Relaxed structures: Pca21 ZrO2(110) on Fm-3m Cs2SnCl6(110)

2 cells of ZrO2(110) on 1 of Cs2SnCl6(110), with [1-10] along [1-10]; the film is strained by +1.1% and −0.5% in the plane and +0.0% along its normal. The learned potential PET-MAD placed the film on the substrate, for up to three pairs of terminations. DFT then relaxed up to 6 Å on each side of the interface, with the rest of the substrate held and the rest of the film rigid, and the same atoms of each slab alone.

The interface (30 Cl, 10 Cs, 80 O, 5 Sn and 40 Zr atoms), relaxed in r2SCAN+rVV10:
165
Lattice="7.2744 0 0 0 10.2876 0 0 0 50.4" pbc="T T F"
Cl 5.512 0.003 6.92
Cl 1.758 10.284 6.921
Cl 0.001 2.454 8.647
Cl 7.268 7.829 8.641
Sn 7.272 10.285 8.582
Cs 3.639 2.467 8.684
Cs 3.639 7.818 8.675
Cl 1.714 10.283 10.372
Cl 5.558 10.285 10.371
Cl 1.918 5.147 10.529
Cl 5.355 5.141 10.527
Cs 0.002 2.559 12.272
Cl 3.631 2.695 12.282
Sn 3.638 5.145 12.287
Cl 3.639 7.597 12.283
Cs 0.002 7.729 12.271
Cl 1.904 5.144 14.018
Cl 5.371 5.144 14.018
Cl 1.734 0 14.188
Cl 5.541 0 14.188
Sn 0 0 15.922
Cl 0 2.452 15.922
Cs 3.637 2.572 15.922
Cs 3.637 7.716 15.922
Cl 0 7.836 15.922
Cl 1.734 0 17.656
Cl 5.541 0 17.656
Cl 1.904 5.144 17.826
Cl 5.371 5.144 17.826
Cs 7.263 2.597 19.519
Cs 7.269 7.663 19.495
Cl 3.638 2.686 19.552
Sn 3.635 5.128 19.58
Cl 3.63 7.553 19.624
Cl 1.735 0.021 21.213
Cl 1.898 5.073 21.331
Cl 5.357 5.087 21.342
Cl 5.537 10.276 21.261
Sn 0.026 10.184 22.919
Cl 0.034 7.764 22.995
Cl 7.245 2.313 23.211
Cs 3.612 2.523 23.318
Cs 3.532 7.16 23.932
Cl 5.373 10.04 24.532
Cl 1.982 10.124 24.475
O 3.106 2.944 26.676
O 0.192 5.792 26.675
O 3.103 8.078 26.711
O 0.167 0.677 26.781
O 0.279 3.322 26.915
O 0.287 8.479 26.916
Zr 5.877 4.609 27.149
O 3.966 5.49 27.131
Zr 5.864 9.738 27.121
Zr 1.952 4.481 27.183
Zr 1.95 9.684 27.151
O 3.941 0.316 27.304
O 5.448 2.823 28.081
O 5.467 7.93 28.063
Zr 0.145 1.994 28.487
Zr 3.641 2.009 28.51
Zr 0.17 7.166 28.476
Zr 3.629 7.182 28.484
O 1.83 0.722 28.812
O 1.856 5.859 28.783
O 6.208 0.251 28.932
O 1.95 3.304 28.912
O 6.253 5.379 28.908
O 1.94 8.452 28.915
O 3.956 0.731 30.302
O 3.974 5.86 30.284
O 6.872 7.896 30.335
O 6.866 2.76 30.351
O 4.091 3.298 30.47
O 4.091 8.44 30.457
Zr 2.279 4.603 30.604
Zr 2.269 9.746 30.598
Zr 5.746 9.711 30.743
Zr 5.75 4.561 30.751
O 0.452 0.171 31.201
O 0.456 5.32 31.19
O 1.949 2.737 31.663
O 1.949 7.88 31.663
Zr 3.908 2.018 32.168
Zr 3.908 7.162 32.168
Zr 0.151 2.015 32.296
Zr 0.151 7.159 32.296
O 5.588 0.719 32.419
O 5.588 5.863 32.419
O 2.836 0.162 32.517
O 5.721 3.291 32.548
O 2.836 5.306 32.517
O 5.721 8.435 32.548
O 0.471 0.728 33.966
O 3.357 2.735 33.997
O 0.471 5.871 33.966
O 3.357 7.878 33.997
O 0.605 3.297 34.095
O 0.605 8.441 34.095
Zr 6.04 4.586 34.219
Zr 6.04 9.73 34.219
Zr 2.285 4.588 34.344
Zr 2.285 9.732 34.344
O 4.243 0.164 34.851
O 4.243 5.308 34.851
O 5.732 2.737 35.316
O 5.732 7.88 35.316
Zr 0.417 2.018 35.821
Zr 0.417 7.162 35.821
Zr 3.934 2.015 35.949
Zr 3.934 7.159 35.949
O 2.097 0.719 36.072
O 2.097 5.863 36.072
O 6.619 0.162 36.17
O 2.23 3.291 36.201
O 6.619 5.306 36.17
O 2.23 8.435 36.201
O 4.254 0.728 37.619
O 4.254 5.871 37.619
O 7.141 2.735 37.65
O 4.389 3.297 37.748
O 7.141 7.878 37.65
O 4.389 8.441 37.748
Zr 2.549 4.586 37.872
Zr 2.549 9.73 37.872
Zr 6.068 4.588 37.997
Zr 6.068 9.732 37.997
O 0.752 0.164 38.504
O 0.752 5.308 38.504
O 2.249 2.741 38.966
O 2.249 7.885 38.966
Zr 4.23 1.991 39.413
Zr 4.23 7.134 39.413
Zr 0.423 2.038 39.559
Zr 0.423 7.182 39.559
O 5.891 0.722 39.705
O 5.891 5.866 39.705
O 3.115 0.172 39.823
O 3.115 5.316 39.823
O 5.999 3.287 39.871
O 5.999 8.431 39.871
O 0.782 0.757 41.243
O 0.782 5.901 41.243
O 3.716 2.804 41.251
O 3.716 7.947 41.251
O 0.856 3.307 41.366
O 0.856 8.451 41.366
Zr 2.542 4.595 41.693
Zr 6.348 4.612 41.679
Zr 2.542 9.739 41.693
Zr 6.348 9.756 41.679
O 4.513 0.234 42.09
O 4.513 5.378 42.09
O 6.01 2.906 42.947
O 6.01 8.05 42.947
Zr 0.743 1.945 42.983
Zr 4.098 2.046 43.018
Zr 0.743 7.089 42.983
Zr 4.098 7.19 43.018
O 2.417 0.768 43.264
O 2.417 5.912 43.264
O 6.879 0.382 43.433
O 6.879 5.526 43.433
O 2.519 3.233 43.471
O 2.519 8.377 43.471

The strained slab of Pca21 ZrO2(110) alone (80 O and 40 Zr atoms), relaxed in r2SCAN+rVV10:
120
Lattice="7.2744 0 0 0 10.2876 0 0 0 30.24" pbc="T T F"
O 0.15 0.641 6.738
O 0.15 5.785 6.737
O 3.092 2.941 6.78
O 3.092 8.085 6.78
O 0.272 3.314 6.942
O 0.272 8.458 6.942
Zr 1.942 4.492 7.215
Zr 5.847 4.59 7.177
Zr 1.942 9.637 7.216
Zr 5.847 9.734 7.177
O 3.946 0.324 7.269
O 3.946 5.467 7.268
O 5.45 2.791 8.115
O 5.45 7.935 8.115
Zr 0.14 1.999 8.508
Zr 3.616 2.018 8.532
Zr 0.14 7.143 8.508
Zr 3.616 7.161 8.532
O 1.825 0.711 8.833
O 1.825 5.854 8.833
O 6.233 0.208 8.949
O 6.233 5.352 8.949
O 1.907 3.303 8.962
O 1.907 8.446 8.962
O 3.957 0.702 10.334
O 3.957 5.846 10.334
O 6.847 2.726 10.382
O 6.847 7.869 10.382
O 4.072 3.279 10.501
O 4.072 8.423 10.501
Zr 2.26 4.59 10.641
Zr 2.26 9.734 10.641
Zr 5.733 4.544 10.785
Zr 5.733 9.688 10.785
O 0.437 0.151 11.237
O 0.437 5.294 11.237
O 1.933 2.718 11.701
O 1.933 7.862 11.701
Zr 3.893 2 12.206
Zr 3.893 7.144 12.206
Zr 0.135 1.997 12.334
Zr 0.135 7.141 12.334
O 5.572 0.701 12.457
O 5.572 5.845 12.457
O 2.82 0.144 12.555
O 5.706 3.273 12.586
O 2.82 5.287 12.555
O 5.706 8.417 12.586
O 0.455 0.709 14.004
O 3.342 2.716 14.035
O 0.455 5.853 14.004
O 3.342 7.86 14.035
O 0.59 3.279 14.133
O 0.59 8.423 14.133
Zr 6.025 4.568 14.257
Zr 6.025 9.712 14.257
Zr 2.269 4.57 14.382
Zr 2.269 9.713 14.382
O 4.227 0.145 14.889
O 4.227 5.289 14.889
O 5.717 2.718 15.354
O 5.717 7.862 15.354
Zr 0.402 2 15.859
Zr 0.402 7.144 15.859
Zr 3.918 1.997 15.987
Zr 3.918 7.141 15.987
O 2.081 0.701 16.11
O 2.081 5.845 16.11
O 6.604 0.144 16.208
O 2.215 3.273 16.239
O 6.604 5.287 16.208
O 2.215 8.417 16.239
O 4.239 0.709 17.657
O 7.125 2.716 17.688
O 4.239 5.853 17.657
O 7.125 7.86 17.688
O 4.373 3.279 17.786
O 4.373 8.423 17.786
Zr 2.534 4.568 17.91
Zr 2.534 9.712 17.91
Zr 6.052 4.57 18.035
Zr 6.052 9.713 18.035
O 0.736 0.145 18.542
O 0.736 5.289 18.542
O 2.234 2.722 19.004
O 2.234 7.866 19.004
Zr 4.215 1.972 19.451
Zr 4.215 7.116 19.451
Zr 0.408 2.02 19.597
Zr 0.408 7.164 19.597
O 5.876 0.704 19.743
O 5.876 5.847 19.743
O 3.099 0.154 19.861
O 5.984 3.269 19.909
O 3.099 5.297 19.861
O 5.984 8.413 19.909
O 0.767 0.739 21.281
O 3.701 2.785 21.289
O 0.767 5.883 21.281
O 3.701 7.929 21.289
O 0.841 3.288 21.404
O 0.841 8.432 21.404
Zr 2.527 4.576 21.73
Zr 6.332 4.594 21.717
Zr 2.527 9.72 21.73
Zr 6.332 9.738 21.717
O 4.497 0.216 22.128
O 4.497 5.359 22.128
Zr 0.728 1.927 23.021
O 5.994 2.888 22.985
Zr 0.728 7.071 23.021
O 5.994 8.031 22.985
Zr 4.083 2.028 23.056
Zr 4.083 7.171 23.056
O 2.402 0.75 23.302
O 2.402 5.893 23.302
O 6.863 0.364 23.471
O 2.504 3.215 23.509
O 6.863 5.508 23.471
O 2.504 8.359 23.509

The interface (30 Cl, 10 Cs, 80 O, 5 Sn and 40 Zr atoms), relaxed in r2SCAN+rVV10:
165
Lattice="7.2744 0 0 0 10.2876 0 0 0 51.2" pbc="T T F"
Cl 5.512 0.003 6.889
Cl 1.758 10.284 6.889
Cl 0.001 2.454 8.616
Cs 3.639 7.818 8.643
Cl 7.268 7.829 8.61
Sn 7.272 10.285 8.551
Cs 3.639 2.467 8.652
Cl 1.714 10.283 10.34
Cl 5.558 10.285 10.34
Cl 1.918 5.147 10.497
Cl 5.355 5.141 10.495
Cs 0.002 2.559 12.24
Cs 0.002 7.729 12.24
Cl 3.631 2.695 12.25
Sn 3.638 5.145 12.256
Cl 3.639 7.597 12.251
Cl 1.904 5.144 13.987
Cl 5.371 5.144 13.987
Cl 1.734 0 14.157
Cl 5.541 0 14.157
Sn 0 0 15.89
Cl 0 2.452 15.89
Cs 3.637 2.572 15.89
Cs 3.637 7.716 15.89
Cl 0 7.836 15.89
Cl 1.734 0 17.624
Cl 5.541 0 17.624
Cl 1.904 5.144 17.794
Cl 5.371 5.144 17.794
Cs 7.272 2.576 19.523
Cl 3.63 2.692 19.543
Sn 3.633 5.133 19.535
Cl 3.631 7.579 19.538
Cs 7.27 7.696 19.505
Cl 1.88 5.134 21.266
Cl 5.348 5.133 21.29
Cl 5.564 10.272 21.279
Cl 1.761 10.265 21.419
Cl 7.197 7.795 23.123
Sn 7.232 10.258 23.062
Cl 7.241 2.418 23.158
Cs 3.525 7.677 23.209
Cs 3.536 2.647 23.367
Cl 5.352 10.253 24.614
Cl 1.671 10.199 24.827
O 3.333 6.923 26.211
O 3.37 1.93 26.325
Zr 5.218 1.297 27.069
O 7.261 2.795 27.14
O 7.155 5.447 27.145
Zr 5.242 6.494 27.072
Zr 1.556 1.532 27.19
Zr 1.541 6.724 27.21
O 7.181 7.94 27.194
O 7.093 0.306 27.334
O 4.46 4.713 27.322
O 4.358 9.852 27.375
O 1.982 0.191 28.696
O 1.979 5.33 28.654
O 4.805 2.182 28.771
O 2.066 2.781 28.831
Zr 0.197 4.061 28.78
O 4.752 7.297 28.76
O 2.05 7.922 28.839
Zr 0.174 9.226 28.851
Zr 3.781 4.07 29.082
Zr 3.738 9.224 29.147
O 5.744 4.77 29.615
O 5.696 9.876 29.675
O 7.191 2.187 30.009
O 7.186 7.303 30.014
Zr 1.86 1.493 30.58
Zr 1.853 6.599 30.591
Zr 5.425 1.488 30.72
Zr 5.419 6.622 30.719
O 3.555 0.221 30.847
O 3.574 5.347 30.809
O 3.712 2.781 30.947
O 0.832 4.767 30.895
O 0.816 9.927 30.902
O 3.7 7.913 30.957
O 5.735 0.208 32.357
O 1.347 2.215 32.388
O 5.735 5.352 32.357
O 1.347 7.359 32.388
O 5.869 2.778 32.486
O 5.869 7.922 32.486
Zr 4.03 4.067 32.61
Zr 4.03 9.211 32.61
Zr 0.274 4.069 32.735
Zr 0.274 9.212 32.735
O 2.232 4.788 33.242
O 2.232 9.932 33.242
O 3.722 2.217 33.707
O 3.722 7.361 33.707
Zr 5.681 1.499 34.212
Zr 5.681 6.643 34.212
Zr 1.923 1.496 34.34
Zr 1.923 6.64 34.34
O 0.086 0.2 34.463
O 0.086 5.344 34.463
O 0.22 2.772 34.592
O 4.608 4.786 34.56
O 0.22 7.916 34.592
O 4.608 9.93 34.56
O 2.244 0.208 36.01
O 5.13 2.215 36.041
O 2.244 5.352 36.01
O 5.13 7.359 36.041
O 2.378 2.778 36.139
O 2.378 7.922 36.139
Zr 0.539 4.067 36.263
Zr 0.539 9.211 36.263
Zr 4.057 4.069 36.388
Zr 4.057 9.212 36.388
O 6.016 4.788 36.895
O 6.016 9.932 36.895
O 0.231 2.217 37.36
O 0.231 7.361 37.36
Zr 2.19 1.499 37.865
Zr 2.19 6.643 37.865
Zr 5.706 1.496 37.993
Zr 5.706 6.64 37.993
O 3.869 0.2 38.116
O 3.869 5.344 38.116
O 4.003 2.772 38.245
O 1.117 4.786 38.214
O 4.003 7.916 38.245
O 1.117 9.93 38.214
O 6.021 0.202 39.656
O 1.644 2.211 39.702
O 6.021 5.346 39.656
O 1.644 7.354 39.702
O 6.168 2.778 39.776
O 6.168 7.922 39.776
Zr 4.311 4.052 39.879
Zr 4.311 9.196 39.879
Zr 0.616 4.036 40.009
Zr 0.616 9.18 40.009
O 2.552 4.748 40.59
O 2.552 9.892 40.59
O 4.009 2.178 40.972
O 4.009 7.321 40.972
Zr 5.976 1.497 41.484
Zr 5.976 6.641 41.484
O 0.412 0.21 41.754
Zr 2.281 1.501 41.816
O 4.975 4.705 41.838
O 0.412 5.354 41.754
Zr 2.281 6.645 41.816
O 4.975 9.848 41.838
O 0.482 2.748 41.92
O 0.482 7.892 41.92
O 5.313 2.09 43.269
O 5.313 7.234 43.269
O 2.54 0.223 43.432
O 2.594 2.864 43.436
Zr 0.921 4.136 43.371
O 2.54 5.366 43.432
O 2.594 8.008 43.436
Zr 0.921 9.279 43.371
Zr 4.544 3.869 43.532
Zr 4.544 9.013 43.532
O 6.422 4.341 44.302
O 6.422 9.485 44.302

The strained slab of Pca21 ZrO2(110) alone (80 O and 40 Zr atoms), relaxed in r2SCAN+rVV10:
120
Lattice="7.2744 0 0 0 10.2876 0 0 0 32" pbc="T T F"
O 3.315 1.752 7.002
O 3.315 6.896 7.002
Zr 5.186 1.3 7.763
Zr 5.186 6.444 7.763
O 7.132 0.277 7.875
Zr 1.531 1.546 7.923
O 7.184 2.779 7.881
O 7.132 5.42 7.875
Zr 1.531 6.69 7.923
O 7.184 7.923 7.881
O 4.434 4.654 8.049
O 4.433 9.797 8.049
O 1.969 0.168 9.38
O 1.969 5.311 9.38
O 4.751 2.125 9.466
O 2.043 2.768 9.542
Zr 0.167 4.06 9.495
O 4.751 7.269 9.466
O 2.042 7.912 9.542
Zr 0.167 9.204 9.496
Zr 3.751 4.056 9.814
Zr 3.751 9.2 9.815
O 5.716 4.734 10.343
O 5.716 9.878 10.343
O 7.177 2.155 10.706
O 7.177 7.298 10.706
Zr 1.845 1.455 11.291
Zr 1.845 6.598 11.291
Zr 5.416 1.465 11.421
Zr 5.416 6.609 11.421
O 3.557 0.195 11.529
O 3.557 5.339 11.529
O 0.812 4.764 11.603
O 0.812 9.908 11.603
O 3.702 2.761 11.651
O 3.702 7.904 11.651
O 5.726 0.194 13.058
O 1.339 2.201 13.089
O 5.726 5.338 13.058
O 1.339 7.345 13.089
O 5.861 2.764 13.188
O 5.861 7.907 13.188
Zr 4.022 4.053 13.311
Zr 4.022 9.197 13.311
Zr 0.266 4.054 13.436
Zr 0.266 9.198 13.436
O 2.224 4.774 13.943
O 2.224 9.918 13.943
O 3.714 2.203 14.408
O 3.714 7.347 14.408
Zr 5.673 1.485 14.913
Zr 5.673 6.628 14.913
Zr 1.915 1.482 15.041
Zr 1.915 6.625 15.041
O 0.078 0.185 15.164
O 0.078 5.329 15.164
O 0.212 2.758 15.293
O 4.6 4.772 15.262
O 0.212 7.901 15.293
O 4.6 9.916 15.262
O 2.235 0.194 16.711
O 5.122 2.201 16.742
O 2.235 5.338 16.711
O 5.122 7.345 16.742
O 2.37 2.764 16.841
O 2.37 7.907 16.841
Zr 0.53 4.053 16.964
Zr 0.53 9.197 16.964
Zr 4.049 4.054 17.089
Zr 4.049 9.198 17.089
O 6.007 4.774 17.596
O 6.007 9.918 17.596
O 0.223 2.203 18.061
O 0.223 7.347 18.061
Zr 2.182 1.485 18.566
Zr 2.182 6.628 18.566
Zr 5.698 1.482 18.694
Zr 5.698 6.625 18.694
O 3.861 0.185 18.817
O 3.861 5.329 18.817
O 3.995 2.758 18.946
O 1.109 4.772 18.915
O 3.995 7.901 18.946
O 1.109 9.916 18.915
O 6.013 0.188 20.357
O 1.636 2.196 20.403
O 6.013 5.331 20.357
O 1.636 7.34 20.403
O 6.16 2.764 20.477
O 6.16 7.908 20.477
Zr 4.303 4.038 20.58
Zr 4.303 9.182 20.58
Zr 0.608 4.021 20.71
Zr 0.608 9.165 20.71
O 2.544 4.734 21.291
O 2.544 9.877 21.291
O 4.001 2.163 21.673
O 4.001 7.307 21.673
Zr 5.968 1.483 22.186
Zr 5.968 6.627 22.186
O 0.404 0.196 22.456
Zr 2.273 1.487 22.518
O 4.967 4.69 22.539
O 0.404 5.34 22.456
Zr 2.273 6.631 22.518
O 4.967 9.834 22.539
O 0.474 2.734 22.622
O 0.474 7.877 22.622
O 5.305 2.075 23.971
O 5.305 7.219 23.971
O 2.532 0.208 24.133
O 2.586 2.85 24.138
Zr 0.913 4.121 24.073
O 2.532 5.352 24.133
O 2.586 7.994 24.138
Zr 0.913 9.265 24.073
Zr 4.536 3.855 24.233
Zr 4.536 8.999 24.233
O 6.414 4.327 25.003
O 6.414 9.471 25.003
